Relaxed structures from a DFT study of randomly placed interstitial O atoms in IrSi (Pnma); 12.0 per 100 lattice sites

They can include metastable forms, forms that only their symmetry keeps from distorting, and reference structures, such as a clean host or a free molecule. Many lattices were held, and may come from another functional. Learned potentials proposed many of the starting structures, and made any amorphous part.

A periodic cell (100 Ir and 100 Si atoms), relaxed in PBEsol with the lattice free:
200
Lattice="-5.5288 -3.2396 12.5163 -5.5285 12.9617 0.0013 -11.0584 -6.4822 -6.2593" pbc="T T T"
Si -14.832 2.43 -5.862
Ir -11.031 -5.673 -4.981
Ir -11.031 -2.432 -4.98
Ir -13.795 -2.431 -4.408
Ir -13.795 0.81 -4.408
Ir -13.795 4.05 -4.408
Ir -13.795 7.291 -4.407
Si -12.068 -4.053 -3.526
Si -12.068 -0.812 -3.525
Si -12.067 2.429 -3.525
Si -17.596 5.669 -3.525
Si -12.068 5.67 -3.525
Si -12.067 8.91 -3.524
Si -10.049 -5.671 -2.734
Si -10.049 -2.431 -2.734
Si -15.577 0.809 -2.734
Si -10.048 0.81 -2.733
Si -15.577 4.05 -2.733
Si -10.048 4.05 -2.733
Si -10.048 7.291 -2.733
Ir -13.849 -4.052 -1.851
Ir -8.321 -4.052 -1.851
Ir -13.849 -0.812 -1.851
Ir -8.32 -0.812 -1.851
Ir -13.85 2.429 -1.851
Ir -8.32 2.429 -1.851
Ir -13.849 5.669 -1.85
Ir -8.32 5.67 -1.85
Ir -8.32 8.91 -1.85
Ir -11.086 -4.051 -1.279
Ir -11.085 -0.811 -1.279
Ir -5.556 -0.81 -1.279
Ir -16.615 2.429 -1.279
Ir -11.085 2.43 -1.279
Ir -5.556 2.43 -1.278
Ir -16.614 5.67 -1.278
Ir -11.085 5.671 -1.278
Ir -5.556 5.671 -1.278
Ir -11.085 8.911 -1.278
Si -12.813 -5.673 -0.397
Si -12.812 -2.432 -0.397
Si -7.284 -2.432 -0.397
Si -12.813 0.808 -0.396
Si -7.283 0.809 -0.397
Si -1.755 0.809 -0.396
Si -18.342 4.048 -0.396
Si -12.813 4.049 -0.396
Si -7.284 4.049 -0.396
Si -12.813 7.289 -0.396
Si -7.283 7.289 -0.396
Si -7.283 10.53 -0.395
Si -14.832 -4.05 0.396
Si -9.303 -4.05 0.396
Si -14.832 -0.81 0.395
Si -9.303 -0.809 0.396
Si -3.774 -0.809 0.396
Si -14.832 2.431 0.396
Si -9.302 2.431 0.396
Si -3.774 2.432 0.397
Si -14.832 5.671 0.396
Si -9.303 5.672 0.397
Si -3.773 5.672 0.396
Si -9.303 8.912 0.397
Ir -11.031 -5.672 1.277
Ir -16.56 -2.431 1.278
Ir -11.031 -2.431 1.278
Ir -5.502 -2.431 1.278
Ir -16.56 0.809 1.278
Ir -11.03 0.81 1.278
Ir -5.502 0.809 1.278
Ir -16.56 4.049 1.278
Ir -11.031 4.05 1.279
Ir -5.501 4.051 1.279
Ir -11.031 7.29 1.279
Ir -5.502 7.291 1.279
Ir -5.501 10.53 1.279
Ir -13.795 -5.671 1.85
Ir -13.795 -2.43 1.85
Ir -8.266 -2.43 1.85
Ir -13.795 0.811 1.851
Ir -8.266 0.811 1.851
Ir -2.737 0.81 1.851
Ir -19.324 4.051 1.851
Ir -13.795 4.051 1.851
Ir -8.266 4.052 1.851
Ir -13.795 7.291 1.851
Ir -8.266 7.292 1.851
Ir -8.266 10.532 1.852
Si -12.068 -4.052 2.732
Si -17.597 -0.811 2.733
Si -12.067 -0.811 2.733
Si -6.539 -0.811 2.733
Si -17.596 2.429 2.733
Si -12.067 2.429 2.733
Si -6.538 2.43 2.733
Si -17.596 5.669 2.734
Si -12.067 5.67 2.734
Si -6.538 5.67 2.734
Si -12.067 8.91 2.734
Si -6.538 8.911 2.734
Si -15.578 -5.671 3.524
Si -10.049 -5.67 3.524
Si -15.577 -2.43 3.525
Si -10.048 -2.431 3.524
Si -4.52 -2.43 3.525
Si -15.577 0.81 3.525
Si -10.048 0.81 3.525
Si -4.519 0.81 3.525
Si -15.577 4.051 3.525
Si -10.048 4.051 3.525
Si -4.519 4.051 3.526
Si -10.048 7.292 3.526
Ir -13.849 -7.293 4.407
Ir -13.849 -4.052 4.407
Ir -8.32 -4.052 4.407
Ir -13.849 -0.811 4.407
Ir -8.32 -0.811 4.408
Ir -2.791 -0.811 4.408
Ir -19.378 2.429 4.408
Ir -13.849 2.429 4.408
Ir -8.32 2.429 4.408
Ir -13.849 5.67 4.408
Ir -8.32 5.67 4.408
Ir -8.32 8.911 4.409
Ir -16.615 -7.291 4.979
Ir -16.614 -4.051 4.979
Ir -11.085 -4.05 4.979
Ir -16.614 -0.81 4.979
Ir -11.085 -0.81 4.98
Ir -5.556 -0.809 4.98
Ir -16.614 2.43 4.98
Ir -11.085 2.43 4.98
Ir -5.556 2.431 4.98
Ir -16.614 5.671 4.98
Ir -11.085 5.671 4.98
Ir -5.556 5.671 4.98
Ir -11.085 8.912 4.981
Si -12.813 -5.672 5.861
Si -18.342 -2.432 5.862
Si -12.812 -2.432 5.862
Si -7.284 -2.431 5.862
Si -18.342 0.808 5.862
Si -12.813 0.809 5.862
Si -7.283 0.809 5.862
Si -18.342 4.049 5.862
Si -12.812 4.049 5.862
Si -7.284 4.05 5.863
Si -12.812 7.29 5.863
Si -7.283 7.29 5.863
Si -14.832 -7.29 6.653
Si -14.832 -4.05 6.654
Si -9.303 -4.05 6.654
Si -14.831 -0.809 6.654
Si -9.303 -0.809 6.654
Si -3.774 -0.809 6.654
Si -20.361 2.431 6.654
Si -14.832 2.431 6.654
Si -9.302 2.431 6.654
Si -14.832 5.672 6.655
Si -9.303 5.672 6.655
Si -9.303 8.913 6.655
Ir -11.031 -5.672 7.536
Ir -16.559 -2.431 7.536
Ir -11.031 -2.431 7.536
Ir -5.502 -2.431 7.536
Ir -16.56 0.81 7.536
Ir -11.03 0.81 7.537
Ir -5.501 0.81 7.537
Ir -16.559 4.05 7.537
Ir -11.03 4.05 7.537
Ir -11.03 7.291 7.537
Ir -13.795 -5.671 8.108
Ir -13.795 -2.43 8.109
Ir -8.266 -2.43 8.109
Ir -13.795 0.811 8.109
Ir -8.266 0.811 8.109
Ir -13.795 4.051 8.109
Ir -8.266 4.052 8.109
Ir -13.795 7.292 8.109
Ir -8.266 7.292 8.11
Si -12.068 -4.052 8.991
Si -12.067 -0.81 8.991
Si -6.539 -0.811 8.991
Si -12.067 2.43 8.991
Si -6.538 2.43 8.992
Si -12.067 5.671 8.992
Si -12.067 8.911 8.992
Si -10.049 -5.67 9.783
Si -10.048 -2.43 9.783
Si -4.52 -2.429 9.783
Si -10.048 0.811 9.784
Si -10.048 4.051 9.784
Si -10.048 7.292 9.784
Ir -8.32 -4.051 10.666
Ir -8.32 -0.81 10.666
Ir -8.32 2.43 10.666
Ir -8.32 5.671 10.666
Ir -11.085 5.671 11.238
Ir -11.085 8.913 11.239
Si -7.283 0.81 12.12
